Relaxed structures from a DFT study of these cases:
- solid Zr(C16H34N2O2)2 (C16H34N2O2 has SMILES CN(CCN(C)CC([O-])C(C)(C)C)CC([O-])C(C)(C)C); molecular crystal, 2 formula units per primitive cell, an ordered model of a disordered crystal
- gaseous Zr(C16H34N2O2)2 (C16H34N2O2 has SMILES CN(CCN(C)CC([O-])C(C)(C)C)CC([O-])C(C)(C)C); 2 formula units per primitive cell, an ordered model of a disordered crystal

They can include metastable forms, forms that only their symmetry keeps from distorting, and reference structures, such as a clean host or a free molecule. Many lattices were held, and may come from another functional.

The crystal (Zr(C16H34N2O2)2), relaxed in rev-vdW-DF2 with the lattice free:
{"group": "P-1", "cell": {"a": 10.753, "b": 11.984, "c": 15.771, "alpha": 76.77, "beta": 73.1, "gamma": 68.29}, "sites": [["C", "2i", 0.0061, 0.5637, 0.1509], ["C", "2i", 0.0164, 0.6803, 0.9981], ["C", "2i", 0.0568, 0.2505, 0.6046], ["C", "2i", 0.0611, 0.1984, 0.2586], ["C", "2i", 0.0822, 0.17, 0.693], ["C", "2i", 0.0946, 0.6243, 0.0733], ["C", "2i", 0.1144, 0.5539, 0.3686], ["C", "2i", 0.1188, 0.7251, 0.1073], ["C", "2i", 0.1216, 0.998, 0.0727], ["C", "2i", 0.1395, 0.669, 0.4654], ["C", "2i", 0.14, 0.7919, 0.4754], ["C", "2i", 0.1831, 0.971, 0.3809], ["C", "2i", 0.2014, 0.7956, 0.0344], ["C", "2i", 0.2122, 0.1536, 0.2643], ["C", "2i", 0.2269, 0.071, 0.6816], ["C", "2i", 0.2285, 0.2173, 0.3327], ["C", "2i", 0.2319, 0.5277, 0.0402], ["C", "2i", 0.2355, 0.9736, 0.6297], ["C", "2i", 0.2516, 0.0102, 0.7749], ["C", "2i", 0.2658, 0.0137, 0.291], ["C", "2i", 0.2804, 0.6162, 0.7407], ["C", "2i", 0.301, 0.1844, 0.1727], ["C", "2i", 0.3382, 0.1291, 0.6321], ["C", "2i", 0.3641, 0.8968, 0.0289], ["C", "2i", 0.3716, 0.7889, 0.4096], ["C", "2i", 0.438, 0.5648, 0.7144], ["C", "2i", 0.4415, 0.1879, 0.8374], ["C", "2i", 0.452, 0.3853, 0.8401], ["C", "2i", 0.4831, 0.7821, 0.0436], ["C", "2i", 0.4838, 0.5947, 0.6126], ["C", "2i", 0.4856, 0.4242, 0.739], ["C", "2i", 0.4996, 0.3764, 0.2389], ["H", "2i", 0.0084, 0.8021, 0.6744], ["H", "2i", 0.0088, 0.3896, 0.0221], ["H", "2i", 0.0147, 0.7906, 0.1309], ["H", "2i", 0.022, 0.9862, 0.1077], ["H", "2i", 0.0226, 0.5011, 0.8728], ["H", "2i", 0.0321, 0.2924, 0.2245], ["H", "2i", 0.0359, 0.8587, 0.4821], ["H", "2i", 0.0423, 0.1406, 0.2218], ["H", "2i", 0.0625, 0.5137, 0.2035], ["H", "2i", 0.0647, 0.5027, 0.4281], ["H", "2i", 0.0728, 0.5606, 0.3113], ["H", "2i", 0.0743, 0.0008, 0.3778], ["H", "2i", 0.0751, 0.6336, 0.5268], ["H", "2i", 0.0761, 0.7208, 0.9379], ["H", "2i", 0.0804, 0.2296, 0.7386], ["H", "2i", 0.0815, 0.2486, 0.9792], ["H", "2i", 0.0868, 0.192, 0.5527], ["H", "2i", 0.0898, 0.3686, 0.8189], ["H", "2i", 0.1191, 0.0395, 0.0024], ["H", "2i", 0.12, 0.3113, 0.5815], ["H", "2i", 0.1408, 0.0576, 0.1073], ["H", "2i", 0.1486, 0.8468, 0.9798], ["H", "2i", 0.1531, 0.9339, 0.6626], ["H", "2i", 0.1587, 0.2065, 0.3985], ["H", "2i", 0.173, 0.7851, 0.5374], ["H", "2i", 0.1764, 0.9632, 0.8103], ["H", "2i", 0.1914, 0.0076, 0.4369], ["H", "2i", 0.2049, 0.3154, 0.3094], ["H", "2i", 0.2141, 0.45, 0.0252], ["H", "2i", 0.2255, 0.5064, 0.3518], ["H", "2i", 0.2265, 0.0108, 0.5602], ["H", "2i", 0.2328, 0.5746, 0.7087], ["H", "2i", 0.2401, 0.6012, 0.8136], ["H", "2i", 0.2422, 0.0776, 0.8158], ["H", "2i", 0.2447, 0.604, 0.4568], ["H", "2i", 0.2452, 0.7149, 0.7193], ["H", "2i", 0.2714, 0.2833, 0.1524], ["H", "2i", 0.2888, 0.1427, 0.1216], ["H", "2i", 0.2925, 0.4945, 0.092], ["H", "2i", 0.2938, 0.5632, 0.9785], ["H", "2i", 0.299, 0.7303, 0.0047], ["H", "2i", 0.3267, 0.207, 0.6634], ["H", "2i", 0.3342, 0.2104, 0.8784], ["H", "2i", 0.3348, 0.1818, 0.3424], ["H", "2i", 0.3352, 0.1615, 0.5612], ["H", "2i", 0.3358, 0.9008, 0.6266], ["H", "2i", 0.3395, 0.4127, 0.8691], ["H", "2i", 0.3556, 0.9426, 0.7698], ["H", "2i", 0.3692, 0.9252, 0.9561], ["H", "2i", 0.3706, 0.9709, 0.056], ["H", "2i", 0.3732, 0.9939, 0.2972], ["H", "2i", 0.3792, 0.8279, 0.4645], ["H", "2i", 0.3891, 0.4258, 0.244], ["H", "2i", 0.4021, 0.6898, 0.4254], ["H", "2i", 0.4035, 0.4363, 0.4101], ["H", "2i", 0.411, 0.1504, 0.1743], ["H", "2i", 0.4186, 0.2041, 0.9953], ["H", "2i", 0.4254, 0.3932, 0.7074], ["H", "2i", 0.4375, 0.2135, 0.7667], ["H", "2i", 0.441, 0.0624, 0.634], ["H", "2i", 0.4427, 0.5508, 0.5776], ["H", "2i", 0.4429, 0.8112, 0.3484], ["H", "2i", 0.4452, 0.6933, 0.592], ["H", "2i", 0.4497, 0.6251, 0.8328], ["H", "2i", 0.4761, 0.7065, 0.0186], ["H", "2i", 0.4876, 0.7185, 0.7306], ["H", "2i", 0.4945, 0.0898, 0.8486], ["H", "2i", 0.4983, 0.4284, 0.8716], ["N", "2i", 0.0908, 0.6768, 0.3852], ["N", "2i", 0.2304, 0.8374, 0.3963], ["N", "2i", 0.2307, 0.8797, 0.0759], ["N", "2i", 0.4836, 0.7466, 0.1394], ["O", "2i", 0.023, 0.8812, 0.2707], ["O", "2i", 0.1885, 0.6783, 0.1771], ["O", "2i", 0.2681, 0.9487, 0.2267], ["O", "2i", 0.3734, 0.6305, 0.2944], ["Zr", "2i", 0.2313, 0.7847, 0.2445]]}

A free molecule (32 C, 68 H, 4 N, 4 O and 1 Zr atoms), relaxed in rev-vdW-DF2:
109
pbc="F F F"
H -4.358 0.761 -3.449
H -2.805 0.238 -4.129
H -2.852 0.953 -2.501
H -5.683 -0.746 -2.003
H -4.498 -0.294 -0.749
H -4.869 -2.011 -1.044
H -4.158 -3.107 -3.266
H -3.308 -2.136 -4.499
H -5.004 -1.785 -4.109
H -0.162 3.319 -4.693
H -0.666 1.862 -3.792
H 0.939 1.934 -4.579
H -0.478 4.914 -2.805
H -1.248 3.534 -1.98
H 0.036 4.463 -1.156
H 2.784 3.323 -3.561
H 1.792 4.793 -3.66
H 2.488 4.3 -2.097
H 1.509 -5.024 3.178
H 1.385 -3.763 4.435
H 2.965 -4.471 4.041
H 2.38 -1.541 4.115
H 2.85 -0.96 2.501
H 3.948 -2.02 3.435
H 4.14 -3.99 1.952
H 3.457 -2.902 0.715
H 2.743 -4.514 0.973
H 1.353 4.856 3.765
H -0.314 4.255 3.643
H 0.51 4.898 2.197
H 2.592 3.604 1.244
H 3.078 2.08 2.041
H 3.263 3.633 2.897
H 1.611 1.037 3.823
H 2.056 2.494 4.756
H 0.351 2.026 4.622
H -2.569 -2.658 -1.557
H 1.449 2.53 -0.774
H 0.5 -3.691 1.488
H 0.315 2.882 0.833
H 0.055 -4.069 -2.452
H -0.785 -3.559 -0.957
H 0.99 -3.57 -0.987
H 3.262 -0.723 0.493
H 4.294 0.12 -0.726
H 3.114 1.036 0.283
H -2.457 -3.302 2.372
H -1.469 -3.356 0.882
H -2.909 -2.321 0.923
H -3.059 1.348 -0.486
H -1.904 2.676 -0.243
H -3.404 2.612 0.755
H -1.254 -2.396 -3.644
H -0.965 -0.663 -3.25
H 1.917 0.693 -3.16
H 3.157 1.531 -2.207
H -0.422 -2.746 3.588
H 0.369 -1.168 3.23
H -1.161 1.627 3.185
H -1.663 3.054 2.256
H 1.1 -0.947 -3.572
H 1.572 -2.65 -3.449
H 2.672 -2.156 -1.221
H 3.414 -1.279 -2.592
H -1.469 -0.187 3.56
H -2.853 -1.282 3.407
H -3.437 -0.192 1.196
H -3.529 0.927 2.588
O -1.969 -0.853 -0.752
O -0.066 1.242 -1.366
O 1.084 -1.864 0.723
O 0.776 0.938 1.389
C -3.392 0.294 -3.198
C -4.729 -1.03 -1.531
C -4.037 -2.089 -3.676
C 0.188 2.517 -4.022
C -0.296 4.062 -2.129
C 2.029 3.923 -3.027
C 2.008 -4.138 3.608
C 2.893 -1.824 3.181
C 3.204 -3.648 1.48
C 0.652 4.305 3.117
C 2.618 3.065 2.206
C 1.306 2.065 4.072
C -2.319 -1.615 -1.876
C 1.07 2.005 -1.683
C 0.91 -2.707 1.83
C 0.306 2.217 1.729
C -3.611 -1.098 -2.581
C 0.756 3.118 -2.728
C 2.254 -3.064 2.536
C 1.209 2.91 2.793
C 0.093 -3.374 -1.587
C 3.297 0.09 -0.24
C -2.073 -2.702 1.521
C -2.612 2.01 0.263
C -1.113 -1.665 -2.82
C 2.167 1.042 -2.15
C -0.1 -2.056 2.779
C -1.151 2.076 2.183
C 1.318 -1.749 -2.852
C 2.496 -1.371 -1.972
C -2.114 -0.693 2.826
C -2.837 0.324 1.96
N 0.105 -1.977 -2.048
N 2.235 -0.121 -1.235
N -1.262 -1.576 2.009
N -1.885 1.194 1.246
Zr -0.103 -0.315 -0.003
